Relaxed structures: I4/mcm Zr2Si(211) on Fd-3m LaMg2(111)

3 cells of Zr2Si(211) on 4 of LaMg2(111), with [1-31] along [1-21]; the film is strained by +1.7% and −2.8% in the plane and +0.4% along its normal. The learned potential PET-MAD placed the film on the substrate, for up to three pairs of terminations. DFT then relaxed up to 6 Å on each side of the interface, with the rest of the substrate held and the rest of the film rigid, and the same atoms of each slab alone.

The interface (24 La, 48 Mg, 30 Si and 60 Zr atoms), relaxed in r2SCAN+rVV10:
162
Lattice="0 10.7273 0 -12.3869 0 0 0 0 40.32" pbc="T T F"
Mg -10.858 2.679 7.048
Mg -7.749 2.681 7.05
Mg -4.665 2.679 7.048
Mg -1.556 2.681 7.05
Mg -10.846 8.044 7.05
Mg -7.761 8.043 7.048
Mg -4.653 8.044 7.05
Mg -1.568 8.043 7.048
Mg -6.205 5.352 7.052
Mg -0.012 5.352 7.052
Mg -9.302 10.716 7.052
Mg -3.108 10.716 7.052
La -9.305 5.359 8.84
La -3.111 5.359 8.84
La -6.208 10.722 8.84
La -0.014 10.722 8.84
Mg -6.199 3.571 9.496
Mg -0.005 3.571 9.496
Mg -9.296 8.935 9.496
Mg -3.102 8.935 9.496
La -9.296 1.791 10.048
La -3.103 1.791 10.048
La -6.199 7.154 10.048
La -0.006 7.154 10.048
Mg -6.193 1.788 11.971
Mg 0 1.788 11.971
Mg -10.838 4.47 11.971
Mg -7.742 4.47 11.971
Mg -4.645 4.47 11.971
Mg -1.548 4.47 11.971
Mg -9.29 7.152 11.971
Mg -3.097 7.152 11.971
Mg -10.838 9.833 11.971
Mg -7.742 9.833 11.971
Mg -4.645 9.833 11.971
Mg -1.548 9.833 11.971
La -9.29 1.788 13.868
La -3.097 1.788 13.868
La -6.193 7.152 13.868
La 0 7.152 13.868
Mg -6.193 0 14.5
Mg 0 0 14.5
Mg -9.29 5.364 14.5
Mg -3.097 5.364 14.5
La -0.006 3.6 15.092
La -9.296 8.971 15.131
La -6.184 3.6 15.159
La -3.11 8.929 15.195
Mg -10.756 0.932 16.948
Mg -3.108 3.471 16.934
Mg -10.951 6.299 16.917
Mg -1.492 0.833 16.982
Mg -4.594 0.854 17.005
Mg -7.739 0.969 17
Mg -9.266 3.634 16.963
Mg -4.69 6.242 17.065
Mg -1.607 6.228 17.06
Mg -7.765 6.323 17.084
Mg -6.237 8.908 17.079
Mg -0.032 8.904 17.1
La -12.379 3.485 18.874
La -9.395 8.991 19.029
La -6.092 3.72 19.247
La -3.213 8.722 19.287
Mg -2.791 1.383 19.586
Mg -9.14 2.197 19.576
La -9.78 5.547 19.845
Mg -0.335 6.972 19.771
La -6.226 0.118 19.86
La -11.765 0.13 20.027
La -3.076 4.731 19.972
Mg -6.568 7.233 20.106
Si -8.812 0.731 21.738
Si -0.457 4.529 21.696
Si -4.579 8.031 21.859
Zr -4.322 1.922 22.122
Zr -0.13 8.996 22.134
Zr -8.286 5.433 22.164
Zr -1.006 1.804 22.327
Zr -10.527 3.026 22.349
Zr -9.21 8.794 22.344
Zr -5.126 5.313 22.366
Zr -2.202 6.68 22.47
Zr -6.386 10.172 22.592
Zr -7.161 2.792 22.756
Zr -3.009 10.074 22.765
Zr -11.258 6.441 22.868
Si -10.956 0.339 23.031
Si -2.713 3.978 23.015
Si -6.781 7.488 23.064
Si -4.907 3.384 24.364
Si -9.014 6.935 24.384
Si -0.762 10.546 24.356
Zr -0.422 4.389 24.548
Zr -8.687 0.795 24.571
Zr -4.551 7.972 24.613
Zr -5.33 0.675 24.947
Zr -9.465 4.219 24.903
Zr -1.194 7.838 24.93
Zr -2.518 1.962 25.005
Zr -10.778 9.087 25.026
Zr -6.653 5.508 25.057
Zr -11.563 1.81 25.369
Zr -3.306 5.389 25.393
Zr -7.44 8.951 25.395
Si -7.098 2.811 25.625
Si -11.215 6.382 25.645
Si -2.956 9.988 25.619
Si -9.282 2.269 26.928
Si -1.024 5.845 26.928
Si -5.153 9.421 26.928
Zr -4.812 3.286 27.168
Zr -8.941 6.861 27.168
Zr -0.683 10.437 27.168
Zr -1.469 3.147 27.508
Zr -5.598 6.723 27.508
Zr -9.727 10.299 27.508
Zr -6.914 0.845 27.639
Zr -11.043 4.421 27.639
Zr -2.785 7.996 27.639
Zr -3.57 0.709 27.978
Zr -7.699 4.284 27.978
Zr -11.828 7.86 27.978
Si -11.486 1.726 28.216
Si -3.228 5.301 28.216
Si -7.357 8.877 28.216
Si -1.283 1.176 29.511
Si -5.412 4.752 29.511
Si -9.541 8.328 29.511
Zr -9.207 2.208 29.783
Zr -0.949 5.784 29.783
Zr -5.078 9.36 29.783
Zr -5.842 2.055 30.128
Zr -9.971 5.631 30.128
Zr -1.713 9.206 30.128
Zr -3.032 3.332 30.238
Zr -7.161 6.908 30.238
Zr -11.29 10.484 30.238
Zr -12.087 3.215 30.546
Zr -3.829 6.79 30.546
Zr -7.958 10.366 30.546
Si -3.456 0.633 30.793
Si -7.585 4.209 30.793
Si -11.714 7.785 30.793
Si -5.7 0.085 32.162
Si -9.829 3.66 32.162
Si -1.571 7.236 32.162
Zr -1.167 1.12 32.316
Zr -5.296 4.696 32.316
Zr -9.425 8.271 32.316
Zr -10.208 0.987 32.679
Zr -1.95 4.562 32.679
Zr -6.079 8.138 32.679
Zr -7.409 2.252 32.752
Zr -11.538 5.827 32.752
Zr -3.28 9.403 32.752
Zr -4.048 2.074 33.035
Zr -8.177 5.65 33.035
Zr -12.306 9.225 33.035
Si -11.998 3.15 33.343
Si -3.74 6.725 33.343
Si -7.869 10.301 33.343

The strained slab of I4/mcm Zr2Si(211) alone (30 Si and 60 Zr atoms), relaxed in r2SCAN+rVV10:
90
Lattice="0 10.7273 0 -12.3869 0 0 0 0 25.6" pbc="T T F"
Si -8.666 0.834 7.016
Si -0.408 4.41 7.016
Si -4.537 7.986 7.016
Zr -4.339 1.901 7.339
Zr -8.467 5.477 7.339
Zr -0.21 9.053 7.339
Zr -0.956 1.711 7.58
Zr -5.085 5.287 7.58
Zr -9.214 8.863 7.58
Zr -10.506 2.992 7.674
Zr -2.248 6.568 7.674
Zr -6.377 10.144 7.674
Zr -7.177 2.873 8.07
Zr -11.306 6.449 8.07
Zr -3.048 10.025 8.07
Si -10.906 0.329 8.216
Si -2.648 3.904 8.216
Si -6.777 7.48 8.216
Si -4.899 3.362 9.588
Si -9.028 6.938 9.588
Si -0.77 10.514 9.588
Zr -8.674 0.784 9.823
Zr -0.416 4.359 9.823
Zr -4.545 7.935 9.823
Zr -5.327 0.659 10.147
Zr -9.456 4.235 10.147
Zr -1.198 7.811 10.147
Zr -2.534 1.93 10.241
Zr -6.663 5.506 10.241
Zr -10.792 9.082 10.241
Zr -11.555 1.79 10.589
Zr -3.297 5.366 10.589
Zr -7.426 8.942 10.589
Si -7.084 2.811 10.866
Si -11.213 6.386 10.866
Si -2.955 9.962 10.866
Si -9.28 2.26 12.153
Si -1.022 5.835 12.153
Si -5.151 9.411 12.153
Zr -4.81 3.276 12.393
Zr -8.939 6.852 12.393
Zr -0.681 10.428 12.393
Zr -1.467 3.137 12.733
Zr -5.595 6.713 12.733
Zr -9.724 10.289 12.733
Zr -6.912 0.835 12.864
Zr -11.041 4.411 12.864
Zr -2.783 7.987 12.864
Zr -3.567 0.699 13.203
Zr -7.696 4.275 13.203
Zr -11.825 7.851 13.203
Si -11.483 1.716 13.441
Si -3.226 5.292 13.441
Si -7.354 8.867 13.441
Si -1.281 1.167 14.736
Si -5.41 4.742 14.736
Si -9.539 8.318 14.736
Zr -9.204 2.198 15.008
Zr -0.947 5.774 15.008
Zr -5.076 9.35 15.008
Zr -5.84 2.045 15.353
Zr -9.969 5.621 15.353
Zr -1.711 9.197 15.353
Zr -3.03 3.323 15.463
Zr -7.159 6.898 15.463
Zr -11.288 10.474 15.463
Zr -12.085 3.205 15.771
Zr -3.827 6.781 15.771
Zr -7.956 10.357 15.771
Si -3.454 0.624 16.018
Si -7.583 4.199 16.018
Si -11.712 7.775 16.018
Si -5.698 0.075 17.387
Si -9.827 3.651 17.387
Si -1.569 7.227 17.387
Zr -1.165 1.11 17.541
Zr -5.294 4.686 17.541
Zr -9.423 8.262 17.541
Zr -10.206 0.977 17.904
Zr -1.948 4.553 17.904
Zr -6.077 8.129 17.904
Zr -7.407 2.242 17.977
Zr -11.536 5.818 17.977
Zr -3.278 9.393 17.977
Zr -4.046 2.064 18.26
Zr -8.175 5.64 18.26
Zr -12.304 9.216 18.26
Si -11.995 3.14 18.568
Si -3.737 6.716 18.568
Si -7.866 10.292 18.568

The interface (24 La, 48 Mg, 30 Si and 60 Zr atoms), relaxed in r2SCAN+rVV10:
162
Lattice="0 10.7273 0 -12.3869 0 0 0 0 40.32" pbc="T T F"
La -9.299 5.355 6.993
La -3.106 5.355 6.993
La -6.202 10.718 6.993
La -0.009 10.718 6.993
Mg -6.2 3.571 7.318
Mg -0.007 3.571 7.318
Mg -9.297 8.934 7.318
Mg -3.103 8.934 7.318
La -9.288 1.789 8.088
La -3.094 1.789 8.088
La -12.384 7.153 8.088
La -6.191 7.153 8.088
Mg -12.386 1.787 9.93
Mg -6.192 1.787 9.93
Mg -10.84 4.468 9.931
Mg -7.744 4.466 9.935
Mg -4.646 4.468 9.931
Mg -1.55 4.466 9.935
Mg -9.289 7.151 9.93
Mg -3.095 7.151 9.93
Mg -10.84 9.83 9.935
Mg -7.743 9.832 9.931
Mg -4.647 9.83 9.935
Mg -1.55 9.832 9.931
La -9.29 1.788 11.815
La -3.097 1.788 11.815
La -6.193 7.152 11.815
La 0 7.152 11.815
Mg -6.193 0 12.447
Mg 0 0 12.447
Mg -9.29 5.364 12.447
Mg -3.097 5.364 12.447
La -6.193 3.576 13.079
La 0 3.576 13.079
La -9.29 8.939 13.079
La -3.097 8.939 13.079
Mg -10.838 0.894 14.975
Mg -7.742 0.894 14.975
Mg -4.645 0.894 14.975
Mg -1.548 0.894 14.975
Mg -9.29 3.576 14.975
Mg -3.097 3.576 14.975
Mg -10.838 6.258 14.975
Mg -7.742 6.258 14.975
Mg -4.645 6.258 14.975
Mg -1.548 6.258 14.975
Mg -6.193 8.939 14.975
Mg 0 8.939 14.975
La -12.305 3.566 16.724
La -9.27 9 16.748
La -6.242 3.539 16.775
La -3.137 8.919 16.78
Mg -9.261 1.696 17.492
Mg -3.116 1.916 17.518
Mg -6.235 6.969 17.47
Mg -12.331 7.332 17.57
La -9.281 5.275 17.918
La -2.812 5.559 17.967
La -5.851 10.268 18.484
La -0.222 0.126 18.62
Mg -7.274 2.094 19.762
Mg -1.368 3.228 19.829
Mg -4.537 3.46 19.761
Mg -11.826 5.332 19.797
Mg -8.017 7.855 19.802
Mg -10.731 2.609 19.943
Mg -2.185 8.236 20.022
Mg -9.208 10.61 19.955
Mg -4.954 7.195 20.093
Mg -3.153 0.853 20.396
Mg -7.178 4.933 20.411
Mg -11.276 8.266 20.355
Si -0.868 1.522 21.8
Si -4.99 5.145 21.938
Si -9.155 8.72 22.022
Zr -0.685 6.235 22.233
Zr -4.712 9.7 22.171
Zr -8.835 2.604 22.264
Zr -9.688 5.975 22.284
Zr -5.531 2.413 22.43
Zr -10.915 0.164 22.478
Zr -2.688 3.712 22.512
Zr -1.349 9.614 22.489
Zr -6.785 7.304 22.57
Zr -7.554 0.016 22.852
Zr -11.755 3.628 22.871
Zr -3.442 7.182 22.938
Si -3.11 1.03 23.124
Si -7.235 4.641 23.142
Si -11.341 8.194 23.146
Si -5.317 0.497 24.431
Si -9.473 4.117 24.438
Si -1.195 7.673 24.486
Zr -0.851 1.521 24.639
Zr -4.975 5.09 24.697
Zr -9.104 8.661 24.728
Zr -9.89 1.385 24.998
Zr -1.635 4.957 24.997
Zr -5.757 8.534 25.012
Zr -7.086 2.654 25.111
Zr -11.21 6.231 25.114
Zr -2.943 9.807 25.124
Zr -3.734 2.509 25.459
Zr -7.856 6.096 25.479
Zr -11.985 9.682 25.469
Si -11.651 3.535 25.709
Si -3.388 7.112 25.74
Si -7.513 10.689 25.709
Si -1.454 2.989 27.016
Si -5.583 6.564 27.016
Si -9.712 10.14 27.016
Zr -5.241 0.429 27.256
Zr -9.37 4.005 27.256
Zr -1.112 7.581 27.256
Zr -1.898 0.291 27.596
Zr -6.027 3.866 27.596
Zr -10.156 7.442 27.596
Zr -11.472 1.564 27.727
Zr -3.214 5.14 27.727
Zr -7.343 8.716 27.727
Zr -8.128 1.428 28.066
Zr -12.257 5.004 28.066
Zr -3.999 8.58 28.066
Si -3.657 2.445 28.305
Si -7.786 6.021 28.305
Si -11.915 9.597 28.305
Si -5.841 1.896 29.599
Si -9.97 5.472 29.599
Si -1.712 9.047 29.599
Zr -1.378 2.927 29.871
Zr -5.507 6.503 29.871
Zr -9.636 10.079 29.871
Zr -10.4 2.774 30.217
Zr -2.142 6.35 30.217
Zr -6.271 9.926 30.217
Zr -3.461 0.476 30.327
Zr -7.59 4.052 30.327
Zr -11.719 7.628 30.327
Zr -0.129 0.358 30.635
Zr -4.258 3.934 30.635
Zr -8.387 7.51 30.635
Si -8.014 1.353 30.882
Si -12.143 4.929 30.882
Si -3.886 8.504 30.882
Si -10.258 0.804 32.251
Si -2 4.38 32.251
Si -6.129 7.956 32.251
Zr -5.725 1.839 32.404
Zr -9.854 5.415 32.404
Zr -1.596 8.991 32.404
Zr -2.379 1.706 32.767
Zr -11.968 2.971 32.84
Zr -6.508 5.282 32.767
Zr -3.71 6.547 32.84
Zr -10.637 8.857 32.767
Zr -7.839 10.123 32.84
Zr -8.606 2.793 33.124
Zr -0.348 6.369 33.124
Zr -4.477 9.945 33.124
Si -0.04 0.293 33.431
Si -4.169 3.869 33.431
Si -8.298 7.445 33.431
